Relaxed point defects in BaSrCs2Si2Te6 (C2)

Each is one defect in a periodic cell, named by the atoms that it adds and removes. Nearby atoms may have rearranged, and its site needn't be the most stable one. Unless it was free, the lattice is the bulk crystal's, which may come from another functional.

One interstitial Cs atom (Ba4Cs9Si8Sr4Te24, charge +1), loosely relaxed in r2SCAN:
49
Lattice="-6.9254 -6.8869 9.5959 -6.9254 6.8869 9.5959 -9.2292 -6.8869 -9.5943" pbc="T T T"
Si -9.317 -6.949 -8.453
Cs -10.629 -4.306 -4.873
Te -13.292 -9.09 -2.064
Te -9.809 -6.822 -2.11
Te -13.465 -4.878 -2.06
Te -9.241 -2.177 -1.999
Si -12.186 -6.932 -1.283
Sr -8.164 -4.68 -0.077
Ba -4.124 -2.38 -0.091
Ba -12.181 -2.326 -0.064
Si -12.213 -6.942 1.074
Si -8.18 -0.034 1.134
Te -11.075 -9.05 1.85
Te -14.92 -11.844 1.945
Te -14.603 -6.865 1.878
Te -10.901 -4.956 1.898
Te -15.102 -2.185 1.889
Te -7.064 -2.187 1.906
Te -2.491 0.025 1.989
Te -10.558 0.053 1.959
Cs -13.626 -9.317 4.727
Cs -5.593 -4.578 4.715
Cs -13.653 -4.462 4.712
Cs -17.549 -2.59 4.74
Cs -9.737 -2.586 4.695
Cs -5.546 -0.13 4.71
Cs -9.735 2.57 4.735
Te -16.429 -4.979 7.536
Te -8.384 -4.983 7.515
Te -8.637 0.046 7.461
Te -12.384 1.914 7.504
Te -20.805 -6.82 7.588
Te -12.688 -6.81 7.571
Te -12.157 -2.199 7.572
Te -8.129 4.692 7.566
Si -11.039 -0.062 8.308
Si -15.076 -6.93 8.372
Sr -19.129 -4.666 9.547
Ba -7.024 -2.404 9.497
Ba -15.105 -2.347 9.464
Sr -7.012 2.222 9.523
Sr -11.045 -4.65 9.57
Si -11.014 -0.052 10.671
Te -13.423 0.024 11.45
Te -13.839 -4.865 11.525
Te -9.903 -2.162 11.503
Te -9.725 1.938 11.526
Cs -12.489 -2.311 14.324
Si -13.979 -0.057 17.97

One interstitial Ba atom (Ba5Cs8Si8Sr4Te24, charge +2), relaxed in r2SCAN:
49
Lattice="-6.9254 -6.8869 9.5959 -6.9254 6.8869 9.5959 -9.2292 -6.8869 -9.5943" pbc="T T T"
Si -9.272 -6.826 -8.562
Cs -10.591 -4.385 -4.813
Te -13.096 -8.962 -1.851
Te -9.631 -6.707 -1.905
Te -13.347 -4.886 -1.94
Te -9.197 -2.093 -1.937
Si -12.004 -6.83 -1.09
Ba -4.023 -2.267 -0.063
Ba -16.109 -9.155 -0.047
Ba -12.119 -2.231 -0.007
Sr -8.031 -4.516 0.052
Si -7.977 0.051 1.126
Si -12.099 -6.82 1.274
Te -15.126 -2.086 1.794
Te -14.841 -11.777 1.901
Te -10.389 0.136 1.902
Te -2.41 0.202 1.863
Te -14.499 -6.746 2.006
Te -6.876 -2.057 1.976
Te -10.914 -8.907 2.161
Te -10.778 -4.819 2.174
Ba -9.126 -6.879 4.528
Cs -13.734 -9.364 4.774
Cs -13.749 -4.204 4.777
Cs -5.176 -4.105 4.783
Cs -17.54 -2.236 4.782
Cs -9.523 -2.129 4.78
Cs -9.534 2.289 4.801
Te -8.224 -4.843 7.337
Te -8.055 4.866 7.353
Te -12.571 -6.751 7.469
Te -20.644 -6.734 7.507
Te -16.324 -4.864 7.58
Te -12.138 -2.052 7.596
Te -12.325 2.036 7.597
Te -8.63 0.115 7.673
Si -14.97 -6.847 8.357
Si -11.043 0.049 8.45
Sr -10.983 -4.536 9.489
Sr -6.921 2.289 9.505
Sr -18.993 -4.594 9.616
Ba -14.977 -2.313 9.593
Si -10.923 0.038 10.815
Te -9.8 -2.103 11.498
Te -13.612 -4.853 11.587
Te -9.602 2.041 11.566
Te -13.359 0.125 11.723
Cs -12.092 -2.596 14.411
Si -13.809 0.067 17.853

One interstitial Ba atom (Ba5Cs8Si8Sr4Te24, charge +1, atomic moments summing to 0.5 μB), loosely relaxed in r2SCAN:
49
Lattice="-6.9254 -6.8869 9.5959 -6.9254 6.8869 9.5959 -9.2292 -6.8869 -9.5943" pbc="T T T"
Si -9.245 -6.828 -8.568
Cs -10.606 -4.389 -4.843
Te -13.365 -4.881 -1.994
Te -13.087 -8.975 -1.908
Te -9.653 -6.696 -1.92
Te -9.162 -2.107 -1.938
Si -12.03 -6.829 -1.122
Ba -4.01 -2.309 -0.062
Ba -12.102 -2.231 -0.066
Sr -8.043 -4.561 0.113
Si -7.976 0.049 1.126
Si -12.15 -6.817 1.245
Te -15.041 -2.054 1.797
Te -14.835 -11.757 1.88
Te -10.394 0.123 1.894
Te -2.386 0.148 1.855
Te -14.536 -6.747 2.009
Te -6.874 -2.053 1.98
Te -10.983 -8.926 2.113
Te -10.888 -4.781 2.144
Ba -9.276 -6.874 4.524
Cs -5.168 -4.212 4.697
Cs -17.527 -2.26 4.749
Cs -13.723 -9.406 4.785
Cs -13.755 -4.179 4.799
Cs -9.509 -2.123 4.803
Cs -9.542 2.3 4.799
Te -8.221 -4.843 7.34
Te -8.045 4.868 7.351
Te -20.639 -6.722 7.5
Te -12.558 -6.749 7.47
Te -16.313 -4.86 7.592
Te -12.086 -2.055 7.655
Te -8.608 0.155 7.657
Te -12.316 1.99 7.651
Si -14.958 -6.848 8.356
Si -10.984 0.041 8.587
Sr -10.945 -4.536 9.528
Ba -6.864 -2.245 9.5
Sr -6.898 2.322 9.505
Sr -18.994 -4.588 9.604
Ba -14.966 -2.261 9.629
Si -10.888 0.032 10.991
Te -9.658 -2.184 11.483
Te -9.475 2.127 11.543
Te -13.626 -4.849 11.587
Te -13.669 0.115 11.833
Cs -12.094 -2.487 14.315
Si -13.808 0.069 17.845

One interstitial Sr atom (Ba4Cs8Si8Sr5Te24, charge +2), relaxed in r2SCAN:
49
Lattice="-6.9254 -6.8869 9.5959 -6.9254 6.8869 9.5959 -9.2292 -6.8869 -9.5943" pbc="T T T"
Si -9.284 -6.95 -8.157
Cs -10.954 -4.25 -4.668
Te -9.695 -6.954 -1.969
Te -13.47 -4.982 -1.871
Te -9.295 -2.139 -1.89
Te -13.309 -9.114 -1.812
Si -12.155 -6.991 -1.123
Ba -16.221 -9.314 0.143
Sr -8.144 -4.63 0.058
Ba -12.161 -2.375 0.149
Ba -4.053 -2.354 0.11
Sr -16.184 -4.766 0.188
Si -12.028 -6.977 1.237
Si -8.14 -0.047 1.336
Te -10.847 -9.051 2.048
Te -14.444 -6.943 2.014
Te -10.793 -4.96 2.088
Te -6.977 -2.169 2.058
Te -10.539 0.018 2.226
Te -2.448 0.032 2.194
Te -15.051 -2.159 2.339
Te -14.856 -11.867 2.364
Cs -13.497 -9.158 4.896
Cs -13.6 -4.743 4.895
Cs -5.645 -4.548 4.875
Cs -17.945 -2.748 4.881
Cs -9.433 -2.625 4.921
Cs -9.336 2.544 4.924
Ba -13.982 -0.139 5.18
Te -12.323 1.932 7.532
Te -12.274 -2.164 7.589
Te -8.631 -0.032 7.689
Te -12.694 -6.885 7.79
Te -20.691 -6.789 7.824
Te -8.282 -5.037 7.793
Te -16.331 -4.874 7.767
Te -7.958 4.655 7.912
Si -11.031 -0.088 8.429
Si -15.105 -6.931 8.571
Sr -11.057 -4.708 9.686
Sr -15.055 -2.419 9.685
Sr -19.011 -4.636 9.792
Si -11.127 -0.106 10.787
Te -13.775 -4.877 11.637
Te -9.986 -2.208 11.561
Te -13.524 -0.05 11.55
Te -9.803 1.858 11.63
Cs -12.47 -2.382 14.508
Si -13.827 -0.07 18.256

One interstitial Si atom (Ba4Cs8Si9Sr4Te24, charge +2), relaxed in r2SCAN:
49
Lattice="-6.9254 -6.8869 9.5959 -6.9254 6.8869 9.5959 -9.2292 -6.8869 -9.5943" pbc="T T T"
Si -9.19 -6.908 -8.382
Cs -10.668 -4.373 -4.777
Te -9.694 -6.813 -1.959
Te -9.23 -2.139 -1.961
Te -13.426 -4.918 -1.933
Te -13.189 -9.066 -1.82
Si -12.085 -6.901 -1.211
Sr -7.983 -4.568 -0.115
Ba -16.184 -9.295 0.045
Ba -4.012 -2.299 0.009
Ba -12.136 -2.242 -0.026
Sr -16.17 -4.615 0.064
Si -12.194 -6.869 1.131
Si -8.072 -0.034 1.203
Te -10.702 -4.965 2.033
Te -15.005 -2.154 2.008
Te -6.955 -2.173 1.963
Te -10.458 0.062 2.049
Te -2.349 0.084 2.03
Te -14.786 -11.813 2.067
Te -10.768 -8.803 2.058
Te -14.485 -6.833 2.074
Si -9.162 -6.887 3.09
Cs -17.627 -2.429 4.822
Cs -13.549 -9.38 4.868
Cs -13.648 -4.338 4.885
Cs -5.481 -4.325 4.868
Cs -9.415 -2.389 4.872
Cs -9.424 2.428 4.872
Te -20.673 -6.78 7.614
Te -12.637 -6.808 7.608
Te -16.386 -4.956 7.605
Te -8.252 -4.955 7.595
Te -12.01 -2.171 7.604
Te -12.232 1.962 7.566
Te -8.527 0.062 7.685
Te -8.012 4.726 7.67
Si -15.021 -6.915 8.441
Si -10.951 -0.031 8.381
Ba -14.886 -2.434 9.454
Sr -19.023 -4.711 9.641
Sr -10.949 -4.682 9.608
Si -10.907 -0.042 10.734
Te -13.681 -4.926 11.615
Te -9.913 -2.161 11.59
Te -13.502 0.066 11.66
Te -9.721 1.946 11.658
Cs -12.385 -2.48 14.461
Si -13.835 -0.026 18.043

One interstitial Si atom (Ba4Cs8Si9Sr4Te24, charge +4), loosely relaxed in r2SCAN:
49
Lattice="-6.9254 -6.8869 9.5959 -6.9254 6.8869 9.5959 -9.2292 -6.8869 -9.5943" pbc="T T T"
Si -9.153 -6.87 -8.264
Cs -10.672 -4.35 -4.749
Te -9.785 -6.773 -1.976
Te -9.185 -2.118 -2.01
Te -13.272 -9.036 -1.85
Te -13.52 -4.871 -1.891
Si -12.168 -6.874 -1.213
Sr -8.019 -4.574 -0.133
Ba -12.056 -2.25 -0.073
Ba -16.174 -9.193 0.126
Ba -4.149 -2.355 0.121
Sr -16.113 -4.728 0.279
Si -12.181 -6.887 1.132
Si -8.157 0.015 1.183
Te -10.735 -8.83 1.996
Te -14.95 -2.127 1.965
Te -7.05 -2.128 1.953
Te -2.315 0.044 2.033
Te -10.549 0.09 2.001
Te -14.764 -11.754 2.062
Te -10.696 -4.994 2.055
Te -14.445 -6.894 2.173
Si -9.149 -6.933 3.056
Cs -5.52 -4.242 4.769
Cs -9.46 -2.191 4.79
Cs -9.549 2.4 4.827
Cs -13.457 -9.374 4.935
Cs -13.583 -4.327 4.921
Cs -17.602 -2.444 4.854
Te -8.601 -5.553 7.381
Te -20.604 -6.704 7.515
Te -16.387 -4.939 7.546
Te -12.228 1.903 7.597
Te -12.612 -6.767 7.698
Te -11.79 -2.257 7.686
Te -8.45 0.19 7.706
Si -15.042 -6.881 8.425
Si -10.869 -0.031 8.422
Ba -14.841 -2.372 9.316
Sr -18.969 -4.619 9.611
Sr -11.078 -4.694 9.844
Si -10.887 -0.04 10.77
Te -13.838 -4.851 11.643
Te -13.468 0.075 11.633
Te -9.859 -2.138 11.656
Te -9.702 1.957 11.703
Cs -12.433 -2.481 14.415
Te -15.281 -1.473 16.972
Si -13.586 0.065 18.178

One interstitial Si atom (Ba4Cs8Si9Sr4Te24, charge -2), loosely relaxed in r2SCAN:
49
Lattice="-6.9254 -6.8869 9.5959 -6.9254 6.8869 9.5959 -9.2292 -6.8869 -9.5943" pbc="T T T"
Si -9.257 -6.886 -8.446
Cs -10.596 -4.359 -4.735
Te -13.354 -8.84 -2.101
Te -9.692 -6.916 -1.954
Te -9.138 -2.116 -1.966
Te -13.26 -4.699 -1.901
Si -12.106 -6.821 -1.181
Ba -16.123 -9.14 0.038
Sr -8.076 -4.662 -0.046
Ba -4.117 -2.229 0.015
Ba -11.921 -2.061 0.372
Si -12.113 -6.884 1.18
Si -8.1 0.068 1.179
Si -10.304 0.66 1.403
Te -14.882 -11.756 1.916
Te -11.138 -9.11 1.871
Te -15.187 -2.189 1.88
Te -7.062 -2.174 1.926
Te -14.511 -6.69 1.998
Te -10.694 -4.986 2.034
Te -2.408 0.156 1.985
Te -11.613 -0.348 3.373
Cs -9.477 2.335 4.615
Cs -5.441 -4.405 4.745
Cs -13.41 -4.079 4.697
Cs -13.508 -9.314 4.787
Cs -17.592 -2.435 4.792
Cs -9.339 -2.619 4.919
Te -16.227 -4.899 7.379
Te -12.529 -6.723 7.479
Te -20.7 -6.929 7.559
Te -8.133 -4.876 7.601
Te -8.587 0.064 7.606
Te -12.247 2.035 7.606
Te -8.144 4.772 7.551
Te -12.157 -2.094 7.69
Si -14.929 -6.855 8.402
Si -10.987 0.012 8.417
Sr -19.108 -4.569 9.359
Sr -10.894 -4.569 9.522
Sr -6.907 2.308 9.482
Ba -15.063 -2.624 9.753
Si -10.965 0.005 10.773
Te -9.803 -2.095 11.575
Te -13.368 0.041 11.578
Te -9.643 2.015 11.55
Te -13.338 -5.052 11.651
Cs -12.418 -2.521 14.377
Si -13.852 -0.059 17.984

One interstitial Si atom (Ba4Cs8Si9Sr4Te24, charge -4), relaxed in r2SCAN:
49
Lattice="-6.9254 -6.8869 9.5959 -6.9254 6.8869 9.5959 -9.2292 -6.8869 -9.5943" pbc="T T T"
Si -9.178 -6.946 -8.524
Cs -10.541 -4.412 -4.915
Te -13.24 -9.112 -2.207
Te -9.156 -2.058 -2.068
Te -9.767 -6.753 -2.048
Te -13.475 -5.027 -2.035
Si -12.133 -7.04 -1.108
Ba -12.115 -2.408 -0.194
Ba -16.063 -9.211 -0.058
Ba -3.978 -2.386 -0.035
Sr -16.115 -4.654 0.061
Sr -8.179 -4.574 0.084
Si -8.051 0.041 1.115
Si -11.991 -7.247 1.318
Te -14.69 -11.896 1.813
Te -11.4 -9.701 1.791
Te -10.47 0.087 1.817
Te -14.606 -6.86 1.94
Te -14.89 -2.125 1.875
Te -6.802 -1.983 1.93
Te -2.327 0.019 1.927
Te -10.546 -3.993 2.211
Si -10.218 -6.576 2.562
Cs -13.242 -4.532 4.639
Cs -5.443 -4.453 4.582
Cs -13.458 -9.132 4.747
Cs -17.405 -2.399 4.737
Cs -9.614 2.477 4.784
Cs -9.303 -2.121 5.011
Te -20.759 -6.954 7.355
Te -8.252 -4.961 7.508
Te -16.143 -4.829 7.456
Te -8.03 4.659 7.523
Te -12.505 -6.791 7.605
Te -12.336 1.947 7.7
Te -12.172 -2.061 7.837
Te -8.696 0.187 7.828
Si -14.921 -6.843 8.349
Si -11.057 0.018 8.884
Sr -19.043 -4.855 9.16
Sr -10.939 -4.569 9.631
Ba -15.318 -2.104 9.811
Si -10.959 0.02 11.357
Te -9.559 -2.395 11.504
Te -13.743 -4.806 11.55
Te -13.738 0.194 11.624
Te -9.481 2.275 11.617
Cs -12.356 -2.352 14.078
Si -13.888 -0.086 17.893

One interstitial Si atom (Ba4Cs8Si9Sr4Te24, charge +1, atomic moments summing to 0.3 μB), loosely relaxed in r2SCAN:
49
Lattice="-6.9254 -6.8869 9.5959 -6.9254 6.8869 9.5959 -9.2292 -6.8869 -9.5943" pbc="T T T"
Si -9.17 -6.899 -8.383
Cs -10.645 -4.366 -4.776
Te -9.747 -6.801 -1.959
Te -13.458 -4.9 -1.979
Te -13.223 -9.064 -1.917
Te -9.18 -2.164 -1.926
Si -12.147 -6.9 -1.228
Ba -16.161 -9.272 0.017
Sr -8.022 -4.646 -0.012
Ba -12.112 -2.268 -0.037
Ba -4.011 -2.322 0.047
Sr -16.149 -4.597 0.053
Si -12.268 -6.896 1.119
Si -8.076 -0.023 1.214
Te -14.768 -11.8 2.049
Te -11.005 -8.944 2.006
Te -10.845 -4.958 2.037
Te -6.966 -2.161 1.987
Te -14.967 -2.136 2
Te -10.469 0.073 2.04
Te -2.33 0.079 2.032
Te -14.555 -6.822 2.074
Si -9.245 -6.997 2.87
Cs -5.496 -4.404 4.792
Cs -17.588 -2.447 4.817
Cs -13.525 -9.378 4.905
Cs -13.583 -4.337 4.909
Cs -9.454 -2.39 4.879
Cs -9.468 2.491 4.866
Te -20.677 -6.792 7.598
Te -16.346 -4.956 7.601
Te -8.254 -4.944 7.606
Te -12.223 1.953 7.642
Te -12.603 -6.806 7.65
Te -12.008 -2.151 7.686
Te -8.494 0.096 7.652
Te -8.016 4.738 7.676
Si -14.998 -6.917 8.452
Si -10.885 -0.023 8.466
Ba -14.951 -2.361 9.527
Sr -19.025 -4.692 9.593
Sr -10.941 -4.641 9.66
Si -10.839 -0.018 10.823
Te -13.7 -4.906 11.627
Te -9.784 -2.158 11.623
Te -13.345 0.019 11.563
Te -9.589 1.992 11.674
Cs -12.405 -2.435 14.404
Si -13.836 -0.016 18.043

One interstitial Si atom (Ba4Cs8Si9Sr4Te24, charge -1, atomic moments summing to 0.3 μB), loosely relaxed in r2SCAN:
49
Lattice="-6.9254 -6.8869 9.5959 -6.9254 6.8869 9.5959 -9.2292 -6.8869 -9.5943" pbc="T T T"
Si -9.25 -6.888 -8.433
Cs -10.602 -4.348 -4.768
Te -13.362 -8.849 -2.095
Te -9.71 -6.87 -1.988
Te -9.173 -2.092 -1.95
Te -13.294 -4.719 -1.92
Si -12.117 -6.828 -1.199
Sr -8.075 -4.637 -0.056
Ba -16.145 -9.142 0.05
Ba -4.076 -2.275 0.022
Ba -12.004 -2.142 0.292
Si -12.108 -6.887 1.159
Si -8.044 0.026 1.157
Si -10.291 0.616 1.469
Te -14.864 -11.763 1.92
Te -11.095 -9.086 1.873
Te -15.18 -2.189 1.909
Te -7.025 -2.168 1.938
Te -14.492 -6.704 1.999
Te -10.706 -4.98 2.01
Te -2.407 0.143 1.984
Te -11.568 -0.43 3.35
Cs -13.417 -4.127 4.714
Cs -9.528 2.403 4.716
Cs -13.546 -9.308 4.78
Cs -5.425 -4.412 4.764
Cs -17.604 -2.444 4.79
Cs -9.306 -2.657 4.927
Te -16.204 -4.876 7.436
Te -12.522 -6.763 7.499
Te -20.69 -6.916 7.571
Te -8.137 -4.889 7.625
Te -8.574 0.073 7.598
Te -12.255 2.023 7.596
Te -8.122 4.767 7.571
Te -12.114 -2.097 7.666
Si -14.906 -6.857 8.383
Si -10.969 0.015 8.412
Sr -19.119 -4.537 9.349
Sr -10.91 -4.583 9.535
Sr -6.912 2.295 9.506
Ba -15.028 -2.446 9.664
Si -10.96 0.008 10.769
Te -13.496 -4.964 11.605
Te -9.837 -2.114 11.566
Te -13.361 0.08 11.572
Te -9.619 1.992 11.568
Cs -12.426 -2.506 14.379
Si -13.846 -0.059 18.002

One interstitial Te atom (Ba4Cs8Si8Sr4Te25, charge +2), loosely relaxed in r2SCAN:
49
Lattice="-6.9254 -6.8869 9.5959 -6.9254 6.8869 9.5959 -9.2292 -6.8869 -9.5943" pbc="T T T"
Si -9.226 -6.934 -8.418
Cs -10.64 -4.441 -4.77
Te -9.321 -2.028 -2.055
Te -13.459 -4.919 -2.002
Te -9.684 -6.783 -1.916
Te -13.131 -9.014 -1.688
Si -12.07 -6.811 -1.126
Sr -8.181 -4.432 -0.124
Ba -4.048 -2.336 -0.014
Ba -12.215 -2.24 -0.042
Ba -16.151 -9.296 0.103
Si -12.122 -6.571 1.204
Si -8.071 -0.019 1.161
Te -6.947 -2.143 1.941
Te -14.771 -11.876 2.047
Te -10.787 -8.7 2.016
Te -10.826 -4.633 2.018
Te -15.093 -2.198 1.964
Te -10.453 0.076 2.012
Te -2.382 0.059 2.006
Te -14.465 -6.808 2.068
Cs -13.583 -4.34 4.815
Cs -9.465 -2.414 4.829
Cs -13.563 -9.42 4.855
Cs -17.601 -2.411 4.858
Cs -9.421 2.354 4.852
Cs -5.481 -4.073 5.016
Te -20.719 -6.776 7.537
Te -12.64 -6.858 7.553
Te -16.308 -4.852 7.617
Te -8.248 -4.911 7.595
Te -12.046 -2.221 7.586
Te -12.294 1.902 7.627
Te -8.076 4.751 7.624
Te -8.573 0.012 7.698
Si -15.02 -6.884 8.4
Si -10.994 -0.097 8.393
Sr -10.963 -4.746 9.544
Ba -14.858 -2.381 9.507
Sr -19.01 -4.768 9.579
Sr -6.966 2.249 9.602
Si -10.873 -0.191 10.745
Te -13.651 -4.941 11.579
Te -9.927 -2.3 11.606
Te -13.357 0.447 11.652
Te -9.838 1.871 11.682
Te -15.512 -0.849 13.038
Cs -12.358 -2.587 14.469
Si -13.862 -0.013 18.005

One interstitial Te atom (Ba4Cs8Si8Sr4Te25, charge +4), loosely relaxed in r2SCAN:
49
Lattice="-6.9254 -6.8869 9.5959 -6.9254 6.8869 9.5959 -9.2292 -6.8869 -9.5943" pbc="T T T"
Si -9.222 -6.896 -8.459
Cs -10.598 -4.405 -4.798
Te -9.293 -2.072 -2.05
Te -9.687 -6.78 -1.956
Te -13.396 -4.873 -1.988
Te -13.176 -9.033 -1.881
Si -12.086 -6.867 -1.285
Sr -8.081 -4.458 -0.211
Ba -12.19 -2.126 -0.139
Ba -4.028 -2.27 -0.007
Si -12.298 -6.865 1.054
Si -8.133 0.005 1.146
Te -15.038 -2.143 1.927
Te -7.023 -2.14 1.917
Te -14.787 -11.823 1.978
Te -10.965 -8.872 2.014
Te -14.571 -6.833 2.006
Te -10.881 -4.878 2.003
Te -10.506 0.117 1.999
Te -2.358 0.093 2.004
Te -8.974 -6.849 2.914
Cs -5.499 -4.256 4.775
Cs -17.561 -2.361 4.821
Cs -9.505 -2.306 4.832
Cs -9.472 2.412 4.848
Cs -13.613 -9.37 4.859
Cs -13.693 -4.355 4.862
Te -20.759 -6.732 7.476
Te -16.426 -4.964 7.497
Te -8.334 -4.962 7.494
Te -12.656 -6.801 7.585
Te -12.245 1.992 7.594
Te -8.056 4.74 7.576
Te -12.044 -2.159 7.67
Te -8.556 0.069 7.687
Si -10.986 -0.013 8.339
Si -15.047 -6.886 8.386
Ba -15.003 -2.494 9.378
Sr -19.059 -4.741 9.503
Ba -6.926 -2.464 9.516
Sr -6.904 2.315 9.545
Sr -10.98 -4.69 9.597
Si -10.511 -0.03 10.676
Te -13.349 0.096 11.284
Te -13.726 -4.908 11.592
Te -9.778 -2.177 11.597
Te -9.574 1.997 11.684
Cs -12.37 -2.5 14.39
Si -13.897 -0.01 17.948

One interstitial Te atom (Ba4Cs8Si8Sr4Te25, charge -2), loosely relaxed in r2SCAN:
49
Lattice="-6.9254 -6.8869 9.5959 -6.9254 6.8869 9.5959 -9.2292 -6.8869 -9.5943" pbc="T T T"
Si -9.205 -6.862 -8.385
Cs -10.545 -4.326 -4.779
Te -13.287 -8.959 -2.183
Te -13.372 -4.824 -2.166
Te -9.73 -6.853 -1.886
Te -9.102 -2.118 -1.884
Si -12.187 -6.867 -1.251
Ba -12.113 -2.234 -0.087
Ba -16.056 -9.141 -0.023
Sr -8.073 -4.733 0.179
Ba -4.04 -2.346 0.158
Si -12.33 -6.841 1.104
Si -8.069 0.004 1.254
Te -11.524 -9.129 1.758
Te -11.056 -4.796 1.858
Te -14.99 -2.115 1.924
Te -14.761 -11.772 1.978
Te -14.679 -6.633 1.991
Te -7.017 -2.155 2.039
Te -10.486 0.17 1.984
Te -2.36 0.127 2.073
Te -8.689 -7.359 3.748
Cs -9.565 2.802 4.736
Cs -5.862 -4.509 4.829
Cs -17.516 -2.469 4.814
Cs -9.669 -2.533 4.778
Cs -13.457 -9.181 4.913
Cs -13.506 -4.333 4.883
Te -8.413 0.096 7.306
Te -20.789 -6.797 7.555
Te -12.174 2.03 7.623
Te -12.538 -6.764 7.726
Te -16.165 -4.782 7.726
Te -8.324 -4.82 7.73
Te -8.154 4.829 7.708
Te -12.102 -2.051 7.765
Si -10.746 0.03 8.321
Si -14.941 -6.849 8.499
Sr -19.081 -4.627 9.385
Sr -6.865 2.34 9.41
Sr -10.971 -4.512 9.717
Ba -15.105 -2.134 10.222
Si -10.621 0.082 10.659
Te -12.979 0.174 11.543
Te -9.643 -2.09 11.581
Te -9.327 2.051 11.579
Te -13.612 -4.985 11.75
Cs -12.52 -2.321 14.322
Si -13.936 0.042 18.048

One interstitial Te atom (Ba4Cs8Si8Sr4Te25, charge -4), relaxed in r2SCAN:
49
Lattice="-6.9254 -6.8869 9.5959 -6.9254 6.8869 9.5959 -9.2292 -6.8869 -9.5943" pbc="T T T"
Si -9.265 -6.908 -8.529
Cs -10.483 -4.473 -4.79
Te -13.077 -8.945 -2.051
Te -13.311 -4.975 -2.022
Te -8.923 -2.265 -1.949
Te -9.664 -6.751 -1.822
Si -12.031 -6.892 -0.728
Ba -12.1 -2.109 -0.478
Ba -15.991 -9.142 -0.113
Sr -16.06 -4.634 -0.093
Ba -4.104 -2.396 -0.032
Sr -8.322 -4.796 0.561
Si -8.068 -0.016 1.131
Te -14.799 -11.845 1.817
Te -11.436 -9.69 1.754
Te -11.252 -4.115 1.831
Te -14.926 -2.075 1.757
Te -10.456 0.077 1.828
Si -11.853 -6.898 1.856
Te -14.945 -6.791 1.941
Te -6.898 -2.077 2.015
Te -2.422 0.044 1.956
Te -9.239 -6.972 3.009
Cs -13.53 -8.965 4.594
Cs -13.584 -4.553 4.596
Cs -9.691 2.668 4.645
Cs -5.6 -4.267 4.717
Cs -9.675 -2.485 4.696
Cs -17.375 -2.357 4.813
Te -20.951 -6.777 7.27
Te -8.509 0.108 7.348
Te -16.211 -4.945 7.523
Te -8.38 -4.856 7.546
Te -12.493 -6.732 7.604
Te -12.316 1.919 7.647
Te -8.18 4.73 7.553
Te -12.126 -2.114 7.719
Si -7.11 -6.889 8.3
Si -14.897 -6.928 8.37
Si -10.84 -0.012 8.377
Sr -19.111 -4.801 9.212
Sr -10.961 -4.527 9.651
Ba -15.24 -2.206 9.997
Si -10.652 -0.004 10.744
Te -13.662 -4.94 11.603
Te -9.603 -2.189 11.565
Te -13.013 0.022 11.608
Te -9.505 2.12 11.56
Cs -12.513 -2.566 14.308

One interstitial Te atom (Ba4Cs8Si8Sr4Te25, charge +3, atomic moments summing to 0.6 μB), loosely relaxed in r2SCAN:
49
Lattice="-6.9254 -6.8869 9.5959 -6.9254 6.8869 9.5959 -9.2292 -6.8869 -9.5943" pbc="T T T"
Si -9.197 -6.885 -8.462
Cs -10.604 -4.392 -4.793
Te -13.428 -4.872 -2.018
Te -9.247 -2.115 -2.004
Te -13.21 -9.046 -1.934
Te -9.733 -6.791 -1.949
Si -12.143 -6.879 -1.286
Sr -8.054 -4.53 -0.154
Ba -12.175 -2.154 -0.148
Ba -4.024 -2.259 0.012
Si -12.354 -6.884 1.052
Si -8.121 0.001 1.158
Te -15.01 -2.131 1.926
Te -7.018 -2.146 1.928
Te -14.769 -11.806 1.982
Te -11.081 -8.928 2
Te -14.62 -6.822 2.018
Te -10.972 -4.891 2.009
Te -10.509 0.107 1.983
Te -2.337 0.116 1.995
Te -9.016 -6.902 2.762
Cs -5.526 -4.317 4.744
Cs -17.574 -2.365 4.799
Cs -9.523 -2.335 4.827
Cs -9.488 2.45 4.831
Cs -13.602 -9.369 4.889
Cs -13.684 -4.318 4.888
Te -20.748 -6.749 7.475
Te -16.411 -4.97 7.512
Te -8.322 -4.941 7.511
Te -12.639 -6.787 7.591
Te -8.498 0.082 7.605
Te -12.212 1.993 7.627
Te -8.056 4.755 7.578
Te -12.024 -2.127 7.686
Si -15.03 -6.894 8.398
Si -10.894 0.002 8.369
Ba -15 -2.463 9.408
Sr -19.062 -4.735 9.49
Ba -6.926 -2.438 9.516
Sr -6.914 2.325 9.537
Sr -10.968 -4.656 9.609
Si -10.585 -0.009 10.73
Te -13.222 0.059 11.304
Te -13.724 -4.902 11.594
Te -9.74 -2.156 11.607
Te -9.539 2.013 11.678
Cs -12.397 -2.467 14.366
Si -13.889 0.001 17.956

One interstitial Te atom (Ba4Cs8Si8Sr4Te25, charge +1, atomic moments summing to 0.6 μB), loosely relaxed in r2SCAN:
49
Lattice="-6.9254 -6.8869 9.5959 -6.9254 6.8869 9.5959 -9.2292 -6.8869 -9.5943" pbc="T T T"
Si -9.196 -6.9 -8.396
Cs -10.652 -4.394 -4.764
Te -13.462 -4.893 -2.059
Te -9.261 -2.083 -1.985
Te -9.728 -6.824 -1.913
Te -13.207 -9.017 -1.809
Si -12.135 -6.831 -1.17
Sr -8.127 -4.552 -0.063
Ba -12.172 -2.267 -0.032
Ba -16.159 -9.261 0.075
Ba -4.027 -2.33 0.061
Si -12.221 -6.643 1.167
Si -8.055 -0.037 1.189
Te -14.76 -11.822 2.046
Te -11.107 -8.877 1.972
Te -10.87 -4.739 1.999
Te -15.041 -2.153 1.984
Te -6.981 -2.185 1.967
Te -10.449 0.091 2.011
Te -2.352 0.099 2.027
Te -14.56 -6.759 2.051
Cs -17.589 -2.424 4.85
Cs -9.517 -2.429 4.828
Cs -13.588 -9.385 4.901
Cs -13.558 -4.336 4.855
Cs -5.473 -4.231 4.897
Cs -9.446 2.39 4.856
Te -20.712 -6.79 7.556
Te -12.604 -6.838 7.607
Te -16.298 -4.887 7.621
Te -8.236 -4.898 7.601
Te -8.511 0.037 7.635
Te -12.233 1.959 7.639
Te -12.039 -2.147 7.669
Te -8.071 4.772 7.661
Si -14.994 -6.898 8.429
Si -10.906 -0.028 8.428
Sr -19.02 -4.735 9.557
Sr -10.938 -4.676 9.59
Ba -14.907 -2.382 9.616
Sr -6.929 2.29 9.576
Si -10.805 -0.049 10.783
Te -13.609 -4.986 11.614
Te -9.854 -2.203 11.613
Te -13.25 0.317 11.569
Te -9.586 1.948 11.678
Te -15.745 -1.033 12.835
Cs -12.452 -2.474 14.4
Si -13.856 -0.001 18.028
